Relaxed structures: Cmc21 Ag2GeS3(010) on Fd-3m Si(111)

1 cell of Ag2GeS3(010) on 6 of Si(111), with [001] along [1-21]; the film is strained by +3.4% and −1.6% in the plane and −0.8% along its normal. The learned potential PET-MAD placed the film on the substrate, for up to three pairs of terminations. DFT then relaxed up to 6 Å on each side of the interface, with the rest of the substrate held and the rest of the film rigid, and the same atoms of each slab alone.

The interface (28 Ag, 14 Ge, 6 H, 42 S and 96 Si atoms), relaxed in r2SCAN+rVV10:
186
Lattice="0 6.6516 0 -11.5209 0 0 0 0 64" pbc="T T F"
H -11.509 0.006 7.603
H -7.669 0.006 7.603
H -3.829 0.006 7.603
H -9.589 3.332 7.603
H -5.749 3.332 7.603
H -1.909 3.332 7.603
Si -11.512 0.004 9.096
Si -7.672 0.004 9.096
Si -3.832 0.004 9.096
Si -9.592 3.33 9.096
Si -5.752 3.33 9.096
Si -1.911 3.33 9.096
Si -9.593 1.111 9.852
Si -5.753 1.111 9.852
Si -1.913 1.111 9.852
Si -11.513 4.437 9.852
Si -7.673 4.437 9.852
Si -3.833 4.437 9.852
Si -9.591 1.112 12.202
Si -5.751 1.112 12.202
Si -1.911 1.112 12.202
Si -11.512 4.438 12.202
Si -7.671 4.438 12.202
Si -3.831 4.438 12.202
Si -11.511 2.22 12.981
Si -7.671 2.22 12.981
Si -3.831 2.22 12.981
Si -9.591 5.546 12.981
Si -5.751 5.546 12.981
Si -1.911 5.546 12.981
Si -7.681 2.217 15.328
Si -3.84 2.217 15.328
Si 0 2.217 15.328
Si -9.601 5.543 15.328
Si -5.76 5.543 15.328
Si -1.92 5.543 15.328
Si -7.681 0 16.112
Si -3.84 0 16.112
Si 0 0 16.112
Si -9.601 3.326 16.112
Si -5.76 3.326 16.112
Si -1.92 3.326 16.112
Si -7.681 0 18.463
Si -3.84 0 18.463
Si 0 0 18.463
Si -9.601 3.326 18.463
Si -5.76 3.326 18.463
Si -1.92 3.326 18.463
Si -9.601 1.109 19.247
Si -5.76 1.109 19.247
Si -1.92 1.109 19.247
Si -7.681 4.434 19.247
Si -3.84 4.434 19.247
Si 0 4.434 19.247
Si -9.601 1.109 21.599
Si -5.76 1.109 21.599
Si -1.92 1.109 21.599
Si -7.681 4.434 21.599
Si -3.84 4.434 21.599
Si 0 4.434 21.599
Si -7.681 2.217 22.383
Si -3.84 2.217 22.383
Si 0 2.217 22.383
Si -9.601 5.543 22.383
Si -5.76 5.543 22.383
Si -1.92 5.543 22.383
Si -7.681 2.217 24.735
Si -3.84 2.217 24.735
Si 0 2.217 24.735
Si -9.601 5.543 24.735
Si -5.76 5.543 24.735
Si -1.92 5.543 24.735
Si -7.681 0 25.518
Si -3.84 0 25.518
Si 0 0 25.518
Si -9.601 3.326 25.518
Si -5.76 3.326 25.518
Si -1.92 3.326 25.518
Si -7.686 0.001 27.873
Si -9.574 3.336 27.868
Si -5.73 3.334 27.897
Si -1.9 3.342 27.878
Si -3.874 6.631 27.878
Si -0.003 6.63 27.857
Si -9.62 1.113 28.608
Si -1.944 1.099 28.552
Si -5.774 1.12 28.682
Si -11.488 4.426 28.691
Si -7.651 4.443 28.675
Si -3.803 4.428 28.739
Si -9.604 1.101 30.939
Si -1.979 1.101 30.872
Si -7.65 4.364 31.033
Si -5.857 1.088 31.062
Si -11.457 4.433 31.072
Si -3.783 4.401 31.154
Si -0.066 2.162 31.671
Si -3.872 2.119 31.777
Si -5.739 5.504 31.826
Si -9.508 5.569 31.796
Si -1.82 5.607 31.797
Si -7.761 2.191 31.871
S -9.333 5.952 33.89
S -1.423 6.075 33.918
Ge -0.651 1.695 33.959
S -5.537 5.58 33.999
Ag -4.414 1.304 34.133
Ag -8.483 1.79 34.161
S -2.511 2.613 34.874
Ag -11.176 4.683 35.208
Ge -7.47 4.7 35.255
Ag -3.387 5.054 35.321
S -10.633 2.237 35.416
S -6.371 2.278 35.431
Ag -2.795 1.438 37.103
S -6.792 5.875 37.307
Ge -6.638 1.476 37.492
S -10.751 5.437 37.614
S -2.901 5.601 37.71
Ag -10.688 1.25 37.774
S -8.457 2.185 38.498
S -4.826 2.169 38.516
Ag -8.579 4.647 38.74
Ag -5.085 4.696 38.749
Ge -1.05 4.936 38.7
S -1.077 2.566 38.829
S -1.075 5.894 40.776
Ag -8.574 1.316 40.862
Ag -5.09 1.379 40.858
Ge -1.052 1.613 40.908
S -8.637 5.461 41.117
S -4.992 5.513 41.127
S -10.748 2.18 41.945
S -2.879 2.14 41.958
Ag -2.818 4.647 42.209
Ag -10.846 4.696 42.219
Ge -6.81 4.936 42.169
S -6.837 2.566 42.299
S -6.835 5.894 44.245
Ag -2.814 1.316 44.331
Ag -10.85 1.379 44.328
Ge -6.813 1.613 44.377
S -10.753 5.513 44.596
S -2.877 5.461 44.587
S -8.64 2.14 45.427
S -4.987 2.18 45.414
Ge -1.05 4.936 45.639
Ag -8.579 4.647 45.679
Ag -5.085 4.696 45.688
S -1.077 2.566 45.768
S -1.075 5.894 47.715
Ag -8.574 1.316 47.8
Ag -5.09 1.379 47.797
Ge -1.052 1.613 47.846
S -8.637 5.461 48.056
S -4.992 5.513 48.065
S -2.879 2.14 48.897
S -10.748 2.18 48.883
Ag -2.818 4.647 49.148
Ge -6.81 4.936 49.108
S -6.837 2.566 49.237
Ag -10.846 4.696 49.157
S -6.835 5.894 51.184
Ag -2.814 1.316 51.27
Ag -10.85 1.379 51.267
Ge -6.813 1.613 51.316
S -10.753 5.513 51.535
S -2.877 5.461 51.526
S -8.656 2.208 52.31
S -4.974 2.209 52.311
Ge -1.049 4.909 52.579
S -1.069 2.54 52.742
Ag -8.621 4.691 52.747
Ag -5.03 4.703 52.73
S -1.068 5.792 54.675
Ag -8.521 1.817 54.768
Ag -5.083 1.825 54.779
Ge -1.053 1.569 54.862
S -8.617 5.856 55.026
S -5.036 5.86 55.012
Ag -10.502 4.31 55.316
Ag -3.164 4.303 55.312
Ge -6.824 4.73 55.402
S -10.782 1.998 55.99
S -2.834 2.001 56.009
S -6.815 2.826 56.343

The strained slab of Cmc21 Ag2GeS3(010) alone (28 Ag, 14 Ge and 42 S atoms), relaxed in r2SCAN+rVV10:
84
Lattice="0 6.6516 0 -11.5209 0 0 0 0 35.84" pbc="T T F"
S -1.019 6.106 6.609
S -8.561 5.308 6.908
S -4.984 5.306 6.918
Ag -8.873 0.959 7.609
Ag -4.711 0.966 7.608
Ge -1.024 1.356 7.552
S -10.758 2.508 7.907
S -2.813 2.504 7.903
Ge -6.775 4.887 8.055
Ag -10.78 5.12 8.148
S -6.788 2.443 8.249
Ag -2.764 5.113 8.158
Ag -10.74 1.368 10.188
Ag -2.835 1.351 10.178
S -6.787 5.843 10.177
Ge -6.779 1.563 10.337
S -10.691 5.524 10.614
S -2.851 5.515 10.621
S -8.602 2.124 11.401
S -4.96 2.154 11.391
Ge -1.005 4.92 11.611
S -1.032 2.55 11.741
Ag -8.534 4.631 11.652
Ag -5.04 4.681 11.661
S -1.03 5.878 13.687
Ag -8.529 1.3 13.773
Ag -5.045 1.363 13.77
Ge -1.007 1.597 13.819
S -8.592 5.445 14.029
S -4.947 5.497 14.038
S -2.834 2.124 14.869
S -10.703 2.164 14.856
Ag -2.773 4.631 15.121
Ag -10.801 4.681 15.13
Ge -6.765 4.92 15.081
S -6.792 2.55 15.21
Ag -2.769 1.3 17.242
Ag -10.805 1.363 17.239
S -6.79 5.878 17.157
Ge -6.768 1.597 17.288
S -2.832 5.445 17.498
S -10.707 5.497 17.508
S -8.595 2.124 18.339
S -4.942 2.164 18.325
Ag -8.534 4.631 18.59
Ag -5.04 4.681 18.599
Ge -1.005 4.92 18.55
S -1.032 2.55 18.68
S -1.03 5.878 20.626
Ag -8.529 1.3 20.712
Ag -5.045 1.363 20.709
Ge -1.007 1.597 20.758
S -8.592 5.445 20.968
S -4.947 5.497 20.977
S -2.834 2.124 21.808
S -10.703 2.164 21.795
Ge -6.765 4.92 22.02
S -6.792 2.55 22.149
Ag -2.773 4.631 22.06
Ag -10.801 4.681 22.069
S -6.79 5.878 24.096
Ag -2.769 1.3 24.181
Ag -10.805 1.363 24.178
Ge -6.768 1.597 24.227
S -2.832 5.445 24.437
S -10.707 5.497 24.446
S -8.611 2.192 25.221
S -4.93 2.193 25.222
Ge -1.004 4.893 25.49
Ag -4.985 4.687 25.641
S -1.024 2.524 25.653
Ag -8.576 4.675 25.658
S -1.023 5.776 27.587
Ag -8.476 1.801 27.679
Ag -5.038 1.809 27.69
Ge -1.008 1.553 27.773
S -8.572 5.84 27.937
S -4.991 5.844 27.924
Ag -10.457 4.294 28.227
Ag -3.119 4.288 28.224
Ge -6.779 4.714 28.313
S -10.737 1.983 28.901
S -2.789 1.985 28.92
S -6.77 2.81 29.254
